Relaxed surfaces of Cd12S15Na2 (P1)

Miller indices refer to the conventional cell with roughly a = 4.1 Å, b = 4.1 Å, c = 41.8 Å, alpha = 87.4°, beta = 92.2°, gamma = 90.0°. A slab's termination, or an adsorbate's site, needn't be the most stable one. Unless it was free, the lattice is the bulk crystal's, which may come from another functional.

A (001) slab (12 Cd, 2 Na and 15 S atoms), relaxed in r2SCAN+rVV10 with the first 21 atoms held:
29
Lattice="4.1038 0 0 0.0002 4.1085 0 0 0 54.0492" pbc="T T F"
S 0.377 1.861 12.228
Cd 2.43 1.936 13.711
S 2.423 3.984 15.188
Cd 0.371 3.976 16.669
S 0.371 1.922 18.147
Cd 2.423 1.923 19.627
S 2.422 3.977 21.105
Cd 0.37 3.977 22.586
S 0.37 1.923 24.064
Cd 2.422 1.923 25.544
S 2.421 3.978 27.022
Cd 0.369 3.978 28.503
S 0.369 1.924 29.981
Cd 2.421 1.924 31.461
S 2.42 3.978 32.939
Cd 0.369 3.979 34.42
S 0.367 1.924 35.897
Cd 2.419 1.925 37.378
S 2.427 3.979 38.856
Cd 0.381 3.973 40.336
S 0.306 1.919 41.816
Na 0.376 1.673 7.434
S 2.428 3.716 7.402
S 2.43 0.422 9.345
Cd 0.379 3.861 10.73
Cd 2.305 1.926 43.317
S 2.975 3.979 44.699
Na 0.122 1.918 46.611
S 2.162 3.972 46.643
